Relaxed structures from a DFT study of BBB adsorbed on Co/Si-terminated CoSi(100)

They can include metastable forms and reference structures, such as a clean host or a free molecule. Learned potentials proposed many of the starting structures, and made any amorphous part.

A slab (B3Co48Si48), relaxed in rev-vdW-DF2 with the first 48 atoms held:
99
Lattice="12.4992 0 0 -3.1248 9.3744 0 0 0 22.5" pbc="T T F"
Co 0 2.219 6
Co 6.25 2.219 6
Co 3.125 5.344 6
Co 9.374 5.344 6
Co 0 8.469 6
Co 6.25 8.469 6
Si 0.983 0 6.055
Si 7.232 0 6.055
Si 4.107 3.125 6.055
Si 10.357 3.125 6.055
Si 0.983 6.25 6.055
Si 7.232 6.25 6.055
Si 4.687 0.58 6.874
Si 10.937 0.58 6.874
Co 2.468 1.562 6.929
Co 8.718 1.562 6.929
Si 1.562 3.704 6.874
Si 7.812 3.704 6.874
Co -0.657 4.687 6.929
Co 5.593 4.687 6.929
Si -1.562 6.829 6.874
Si 4.687 6.829 6.874
Co 2.468 7.812 6.929
Co 8.718 7.812 6.929
Co 4.687 2.468 8.21
Co 10.937 2.468 8.21
Co 1.562 5.593 8.21
Co 7.812 5.593 8.21
Co -1.562 8.718 8.21
Co 4.687 8.718 8.21
Si 0.58 1.562 8.264
Si 6.829 1.562 8.264
Si 3.704 4.687 8.264
Si 9.954 4.687 8.264
Si 0.58 7.812 8.264
Si 6.829 7.812 8.264
Co 5.344 0 9.139
Co 11.594 0 9.139
Si 3.125 0.983 9.084
Si 9.374 0.983 9.084
Co 2.219 3.125 9.139
Co 8.469 3.125 9.139
Si 0 4.107 9.084
Si 6.25 4.107 9.084
Co -0.906 6.25 9.139
Co 5.344 6.25 9.139
Si 3.125 7.232 9.084
Si 9.374 7.232 9.084
Co 0.008 2.212 10.424
Co 6.266 2.225 10.428
Co 3.137 5.346 10.425
Co 9.39 5.335 10.413
Co 0.009 8.467 10.422
Co 6.277 8.472 10.426
Si 0.983 0.002 10.495
Si 7.238 0.02 10.483
Si 4.111 3.132 10.497
Si 10.357 3.118 10.49
Si 0.98 6.249 10.489
Si 7.242 6.245 10.468
Si 4.705 0.581 11.295
Si 10.935 0.564 11.342
Co 2.489 1.53 11.314
Co 8.72 1.556 11.343
Si 1.57 3.676 11.3
Si 7.806 3.707 11.301
Co -0.64 4.657 11.304
Co 5.592 4.7 11.32
Si -1.555 6.818 11.299
Si 4.682 6.824 11.31
Co 2.475 7.793 11.327
Co 8.758 7.789 11.29
Co 4.724 2.495 12.612
Co 10.985 2.493 12.605
Co 1.582 5.577 12.598
Co 7.86 5.62 12.589
Co -1.516 8.738 12.617
Co 4.761 8.721 12.577
Si 6.911 7.746 12.738
Si 0.606 1.533 12.837
Si 9.989 4.689 12.837
Si 0.6 7.812 12.834
Si 6.84 1.623 12.91
Si 3.756 4.664 12.878
Co 2.215 3.057 13.407
Co 8.419 3.163 13.433
Co -0.901 6.197 13.39
Co 2.292 9.31 13.443
Si 3.242 0.935 13.479
Si 0.082 4.051 13.465
Si 6.302 4.153 13.508
Co 5.287 6.314 13.501
Si 3.064 7.067 13.487
Si 9.486 7.178 13.499
Co 8.495 9.262 13.502
Si 9.435 1.132 13.593
B 3.847 8.674 14.471
B 6.996 8.823 14.593
B 5.429 8.577 14.676

A slab (B3Co48Si48), relaxed in rev-vdW-DF2 with the first 48 atoms held:
99
Lattice="12.4992 0 0 -3.1248 9.3744 0 0 0 22.5" pbc="T T F"
Co 0 2.219 6
Co 6.25 2.219 6
Co 3.125 5.344 6
Co 9.374 5.344 6
Co 0 8.469 6
Co 6.25 8.469 6
Si 0.983 0 6.055
Si 7.232 0 6.055
Si 4.107 3.125 6.055
Si 10.357 3.125 6.055
Si 0.983 6.25 6.055
Si 7.232 6.25 6.055
Si 4.687 0.58 6.874
Si 10.937 0.58 6.874
Co 2.468 1.562 6.929
Co 8.718 1.562 6.929
Si 1.562 3.704 6.874
Si 7.812 3.704 6.874
Co -0.657 4.687 6.929
Co 5.593 4.687 6.929
Si -1.562 6.829 6.874
Si 4.687 6.829 6.874
Co 2.468 7.812 6.929
Co 8.718 7.812 6.929
Co 4.687 2.468 8.21
Co 10.937 2.468 8.21
Co 1.562 5.593 8.21
Co 7.812 5.593 8.21
Co -1.562 8.718 8.21
Co 4.687 8.718 8.21
Si 0.58 1.562 8.264
Si 6.829 1.562 8.264
Si 3.704 4.687 8.264
Si 9.954 4.687 8.264
Si 0.58 7.812 8.264
Si 6.829 7.812 8.264
Co 5.344 0 9.139
Co 11.594 0 9.139
Si 3.125 0.983 9.084
Si 9.374 0.983 9.084
Co 2.219 3.125 9.139
Co 8.469 3.125 9.139
Si 0 4.107 9.084
Si 6.25 4.107 9.084
Co -0.906 6.25 9.139
Co 5.344 6.25 9.139
Si 3.125 7.232 9.084
Si 9.374 7.232 9.084
Co 0.027 2.222 10.427
Co 6.259 2.217 10.423
Co 3.133 5.337 10.424
Co 9.391 5.35 10.428
Co 0.016 8.46 10.413
Co 6.262 8.47 10.424
Si 7.229 -0.001 10.488
Si 4.108 3.126 10.494
Si 10.363 3.144 10.483
Si 0.982 6.243 10.49
Si 7.236 6.256 10.497
Si -2.132 9.371 10.468
Si 4.694 0.569 11.298
Si 10.931 0.575 11.311
Co 2.509 1.539 11.29
Co 8.725 1.543 11.327
Si 1.561 3.688 11.342
Si 7.831 3.704 11.296
Co -0.654 4.681 11.342
Co 5.615 4.653 11.314
Si -1.569 6.832 11.302
Si 4.696 6.799 11.3
Co 2.484 7.782 11.304
Co 8.717 7.825 11.321
Co 4.734 2.488 12.616
Co 11.009 2.474 12.578
Co 1.611 5.618 12.605
Co 7.849 5.619 12.613
Co -1.516 8.745 12.59
Co 4.704 8.698 12.596
Si 0.661 1.498 12.74
Si 6.849 1.562 12.834
Si 3.732 4.658 12.836
Si 0.614 7.814 12.836
Si 9.966 4.747 12.905
Si 6.881 7.787 12.876
Co 8.546 3.057 13.444
Co 5.34 6.18 13.407
Co -0.956 6.288 13.434
Co 2.224 9.321 13.39
Co 11.533 0.066 13.502
Si 9.306 0.809 13.484
Si 3.235 0.928 13.499
Co 2.248 3.014 13.501
Si 6.369 4.058 13.479
Si 3.206 7.174 13.465
Si 9.426 7.278 13.508
Si 0.062 4.257 13.593
B 10.104 2.392 14.471
B 0.751 2.576 14.594
B 11.686 2.315 14.674

A slab (B3Co48Si48), relaxed in rev-vdW-DF2 with the first 48 atoms held:
99
Lattice="12.4992 0 0 -3.1248 9.3744 0 0 0 22.5" pbc="T T F"
Co 0 2.219 6
Co 6.25 2.219 6
Co 3.125 5.344 6
Co 9.374 5.344 6
Co 0 8.469 6
Co 6.25 8.469 6
Si 0.983 0 6.055
Si 7.232 0 6.055
Si 4.107 3.125 6.055
Si 10.357 3.125 6.055
Si 0.983 6.25 6.055
Si 7.232 6.25 6.055
Si 4.687 0.58 6.874
Si 10.937 0.58 6.874
Co 2.468 1.562 6.929
Co 8.718 1.562 6.929
Si 1.562 3.704 6.874
Si 7.812 3.704 6.874
Co -0.657 4.687 6.929
Co 5.593 4.687 6.929
Si -1.562 6.829 6.874
Si 4.687 6.829 6.874
Co 2.468 7.812 6.929
Co 8.718 7.812 6.929
Co 4.687 2.468 8.21
Co 10.937 2.468 8.21
Co 1.562 5.593 8.21
Co 7.812 5.593 8.21
Co -1.562 8.718 8.21
Co 4.687 8.718 8.21
Si 0.58 1.562 8.264
Si 6.829 1.562 8.264
Si 3.704 4.687 8.264
Si 9.954 4.687 8.264
Si 0.58 7.812 8.264
Si 6.829 7.812 8.264
Co 5.344 0 9.139
Co 11.594 0 9.139
Si 3.125 0.983 9.084
Si 9.374 0.983 9.084
Co 2.219 3.125 9.139
Co 8.469 3.125 9.139
Si 0 4.107 9.084
Si 6.25 4.107 9.084
Co -0.906 6.25 9.139
Co 5.344 6.25 9.139
Si 3.125 7.232 9.084
Si 9.374 7.232 9.084
Co 0.01 2.21 10.427
Co 6.24 2.232 10.395
Co 9.389 5.331 10.425
Co 3.131 5.351 10.421
Co 0.01 8.461 10.426
Co 6.277 8.462 10.424
Si 4.09 3.144 10.472
Si 10.359 3.116 10.504
Si 7.236 6.244 10.502
Si 0.982 6.257 10.515
Si -2.141 9.365 10.504
Si 4.118 9.363 10.482
Si 4.679 0.556 11.315
Si 10.95 0.561 11.31
Co 2.478 1.528 11.323
Co 8.747 1.528 11.303
Si 1.56 3.695 11.307
Si 7.84 3.695 11.309
Co -0.641 4.653 11.322
Co 5.599 4.681 11.32
Si -1.555 6.807 11.309
Si 4.706 6.816 11.298
Co 8.748 7.772 11.316
Co 2.49 7.812 11.35
Si 6.732 1.726 12.579
Co 4.652 2.508 12.573
Co 10.97 2.478 12.634
Co 1.61 5.619 12.641
Co 7.841 5.554 12.619
Co -1.488 8.728 12.625
Co 4.796 8.717 12.603
Si 0.608 1.547 12.849
Si 3.734 4.662 12.848
Si 9.953 4.617 12.888
Si 0.639 7.835 12.907
Si 6.912 7.765 12.894
Co 2.202 3.07 13.41
Co -0.92 6.192 13.403
Co 5.378 6.18 13.448
Co 8.489 9.307 13.416
Co 5.505 0.031 13.49
Si 3.24 0.947 13.509
Co 8.346 2.949 13.524
Si 0.089 4.064 13.478
Si 3.132 7.172 13.51
Si 9.476 7.173 13.477
Si 9.543 0.912 13.559
Si 6.271 4.084 13.558
B 7.547 0.958 14.236
B 4.872 7.439 14.683
B 4.08 8.827 14.728

A slab (B3Co48Si48), relaxed in rev-vdW-DF2 with the first 48 atoms held:
99
Lattice="12.4992 0 0 -3.1248 9.3744 0 0 0 22.5" pbc="T T F"
Co 0 2.219 6
Co 6.25 2.219 6
Co 3.125 5.344 6
Co 9.374 5.344 6
Co 0 8.469 6
Co 6.25 8.469 6
Si 0.983 0 6.055
Si 7.232 0 6.055
Si 4.107 3.125 6.055
Si 10.357 3.125 6.055
Si 0.983 6.25 6.055
Si 7.232 6.25 6.055
Si 4.687 0.58 6.874
Si 10.937 0.58 6.874
Co 2.468 1.562 6.929
Co 8.718 1.562 6.929
Si 1.562 3.704 6.874
Si 7.812 3.704 6.874
Co -0.657 4.687 6.929
Co 5.593 4.687 6.929
Si -1.562 6.829 6.874
Si 4.687 6.829 6.874
Co 2.468 7.812 6.929
Co 8.718 7.812 6.929
Co 4.687 2.468 8.21
Co 10.937 2.468 8.21
Co 1.562 5.593 8.21
Co 7.812 5.593 8.21
Co -1.562 8.718 8.21
Co 4.687 8.718 8.21
Si 0.58 1.562 8.264
Si 6.829 1.562 8.264
Si 3.704 4.687 8.264
Si 9.954 4.687 8.264
Si 0.58 7.812 8.264
Si 6.829 7.812 8.264
Co 5.344 0 9.139
Co 11.594 0 9.139
Si 3.125 0.983 9.084
Si 9.374 0.983 9.084
Co 2.219 3.125 9.139
Co 8.469 3.125 9.139
Si 0 4.107 9.084
Si 6.25 4.107 9.084
Co -0.906 6.25 9.139
Co 5.344 6.25 9.139
Si 3.125 7.232 9.084
Si 9.374 7.232 9.084
Co 0.011 2.208 10.421
Co 6.256 2.228 10.421
Co 3.136 5.342 10.415
Co 9.382 5.339 10.42
Co 0.014 8.463 10.429
Co 6.273 8.478 10.424
Si 7.242 0.012 10.471
Si 4.106 3.129 10.489
Si 10.354 3.123 10.502
Si 0.98 6.248 10.495
Si 7.231 6.252 10.497
Si -2.138 9.369 10.499
Si 4.7 0.553 11.321
Si 10.953 0.571 11.303
Co 2.498 1.524 11.322
Co 8.735 1.56 11.333
Si 1.567 3.672 11.297
Si 7.806 3.71 11.301
Co -0.645 4.654 11.316
Co 5.586 4.697 11.327
Si -1.557 6.81 11.303
Si 4.694 6.83 11.297
Co 2.485 7.792 11.329
Co 8.744 7.773 11.31
Co 4.721 2.485 12.605
Co 10.981 2.489 12.624
Co 1.582 5.566 12.602
Co 7.83 5.575 12.619
Co -1.498 8.731 12.617
Co 4.779 8.743 12.574
Si 6.809 1.603 12.732
Si 0.614 1.547 12.844
Si 3.744 4.641 12.838
Si 9.965 4.657 12.862
Si 0.618 7.809 12.875
Si 6.909 7.775 12.877
Co 2.22 3.052 13.405
Co -0.916 6.192 13.397
Co 8.493 9.312 13.4
Si 3.254 0.934 13.497
Si 9.559 0.932 13.55
Co 8.366 3.06 13.537
Si 0.083 4.045 13.476
Co 5.3 6.278 13.477
Si 3.062 7.066 13.464
Si 9.476 7.181 13.474
Co 2.322 9.289 13.478
Si 6.262 4.124 13.553
B 4.685 7.786 14.509
B 7.875 1.563 14.612
B 4.457 9.366 14.654

A slab (B3Co48Si48), relaxed in rev-vdW-DF2 with the first 48 atoms held:
99
Lattice="12.4992 0 0 -3.1248 9.3744 0 0 0 22.5" pbc="T T F"
Co 0 2.219 6
Co 6.25 2.219 6
Co 3.125 5.344 6
Co 9.374 5.344 6
Co 0 8.469 6
Co 6.25 8.469 6
Si 0.983 0 6.055
Si 7.232 0 6.055
Si 4.107 3.125 6.055
Si 10.357 3.125 6.055
Si 0.983 6.25 6.055
Si 7.232 6.25 6.055
Si 4.687 0.58 6.874
Si 10.937 0.58 6.874
Co 2.468 1.562 6.929
Co 8.718 1.562 6.929
Si 1.562 3.704 6.874
Si 7.812 3.704 6.874
Co -0.657 4.687 6.929
Co 5.593 4.687 6.929
Si -1.562 6.829 6.874
Si 4.687 6.829 6.874
Co 2.468 7.812 6.929
Co 8.718 7.812 6.929
Co 4.687 2.468 8.21
Co 10.937 2.468 8.21
Co 1.562 5.593 8.21
Co 7.812 5.593 8.21
Co -1.562 8.718 8.21
Co 4.687 8.718 8.21
Si 0.58 1.562 8.264
Si 6.829 1.562 8.264
Si 3.704 4.687 8.264
Si 9.954 4.687 8.264
Si 0.58 7.812 8.264
Si 6.829 7.812 8.264
Co 5.344 0 9.139
Co 11.594 0 9.139
Si 3.125 0.983 9.084
Si 9.374 0.983 9.084
Co 2.219 3.125 9.139
Co 8.469 3.125 9.139
Si 0 4.107 9.084
Si 6.25 4.107 9.084
Co -0.906 6.25 9.139
Co 5.344 6.25 9.139
Si 3.125 7.232 9.084
Si 9.374 7.232 9.084
Co 0.012 2.221 10.424
Co 6.266 2.211 10.413
Co 3.152 5.347 10.426
Co 9.383 5.342 10.422
Co 0.016 8.475 10.428
Co 6.258 8.462 10.424
Si 0.986 0.007 10.497
Si 4.118 3.121 10.468
Si 10.354 3.124 10.489
Si 0.988 6.269 10.483
Si 7.233 6.251 10.495
Si 4.107 9.367 10.49
Si 4.681 0.582 11.301
Si 10.945 0.551 11.3
Co 8.734 1.532 11.304
Co 2.467 1.575 11.32
Si 1.556 3.699 11.31
Si 7.819 3.693 11.299
Co -0.65 4.668 11.326
Co 5.633 4.664 11.29
Si -1.545 6.83 11.294
Si 4.685 6.813 11.343
Co 2.47 7.805 11.343
Co 8.739 7.779 11.314
Co 4.735 2.495 12.589
Co 10.956 2.452 12.598
Co 1.636 5.595 12.577
Co 7.858 5.614 12.617
Co -1.526 8.744 12.612
Co 4.734 8.742 12.605
Si 3.786 4.621 12.738
Si 6.864 1.564 12.837
Si 9.974 4.687 12.834
Si 6.855 7.782 12.837
Si 0.631 1.539 12.878
Si 0.59 7.873 12.91
Co 5.295 0.038 13.433
Co 8.473 3.071 13.39
Co -0.832 6.184 13.443
Co 8.464 9.306 13.407
Si 9.457 0.926 13.465
Si 3.177 1.028 13.508
Co 2.162 3.189 13.501
Si -0.061 3.942 13.486
Si 6.36 4.053 13.499
Co 5.369 6.137 13.503
Si 9.492 7.184 13.479
Si 3.185 7.381 13.594
B 0.723 5.548 14.471
B 3.87 5.697 14.595
B 2.304 5.45 14.677

A slab (B3Co48Si48), relaxed in rev-vdW-DF2 with the first 48 atoms held:
99
Lattice="12.4992 0 0 -3.1248 9.3744 0 0 0 22.5" pbc="T T F"
Co 0 2.219 6
Co 6.25 2.219 6
Co 3.125 5.344 6
Co 9.374 5.344 6
Co 0 8.469 6
Co 6.25 8.469 6
Si 0.983 0 6.055
Si 7.232 0 6.055
Si 4.107 3.125 6.055
Si 10.357 3.125 6.055
Si 0.983 6.25 6.055
Si 7.232 6.25 6.055
Si 4.687 0.58 6.874
Si 10.937 0.58 6.874
Co 2.468 1.562 6.929
Co 8.718 1.562 6.929
Si 1.562 3.704 6.874
Si 7.812 3.704 6.874
Co -0.657 4.687 6.929
Co 5.593 4.687 6.929
Si -1.562 6.829 6.874
Si 4.687 6.829 6.874
Co 2.468 7.812 6.929
Co 8.718 7.812 6.929
Co 4.687 2.468 8.21
Co 10.937 2.468 8.21
Co 1.562 5.593 8.21
Co 7.812 5.593 8.21
Co -1.562 8.718 8.21
Co 4.687 8.718 8.21
Si 0.58 1.562 8.264
Si 6.829 1.562 8.264
Si 3.704 4.687 8.264
Si 9.954 4.687 8.264
Si 0.58 7.812 8.264
Si 6.829 7.812 8.264
Co 5.344 0 9.139
Co 11.594 0 9.139
Si 3.125 0.983 9.084
Si 9.374 0.983 9.084
Co 2.219 3.125 9.139
Co 8.469 3.125 9.139
Si 0 4.107 9.084
Si 6.25 4.107 9.084
Co -0.906 6.25 9.139
Co 5.344 6.25 9.139
Si 3.125 7.232 9.084
Si 9.374 7.232 9.084
Co 0.01 2.222 10.421
Co 6.266 2.205 10.449
Co 9.383 5.333 10.421
Co 3.131 5.355 10.427
Co -0.007 8.464 10.411
Co 6.29 8.471 10.385
Si 0.987 0.006 10.487
Si 4.105 3.14 10.481
Si 10.351 3.118 10.505
Si 7.235 6.247 10.493
Si 0.983 6.267 10.507
Si 4.113 9.373 10.489
Si 4.659 0.578 11.293
Si 10.983 0.587 11.277
Co 2.467 1.556 11.293
Si 1.559 3.72 11.302
Si 7.833 3.688 11.308
Co -0.653 4.667 11.307
Co 5.607 4.674 11.303
Si -1.565 6.822 11.301
Si 4.681 6.807 11.308
Co 2.491 7.81 11.344
Co 8.739 7.795 11.296
Co 8.757 1.498 11.396
Co 4.667 2.526 12.599
Co 10.993 2.487 12.639
Co 1.618 5.644 12.626
Co 7.861 5.587 12.614
Co -1.548 8.745 12.612
Co 4.88 8.703 12.561
Si 0.634 1.56 12.846
Si 6.726 1.697 12.846
Si 0.586 7.802 12.83
Si 3.732 4.709 12.864
Si 9.978 4.672 12.873
Si 6.958 7.711 12.873
B 9.659 0.447 13.039
Co 5.255 0 13.43
Co 11.568 0.001 13.424
Co 2.199 3.111 13.405
Co -0.93 6.208 13.405
Co 5.329 6.225 13.433
Si 3.155 0.978 13.48
Co 8.446 3.064 13.465
Si 0.096 4.098 13.464
Si 6.307 4.118 13.497
Si 9.463 7.21 13.482
Si 3.252 7.312 13.577
B 8.344 0.985 14.01
B 7.002 0.02 14.201
Si 10.202 1.632 14.647
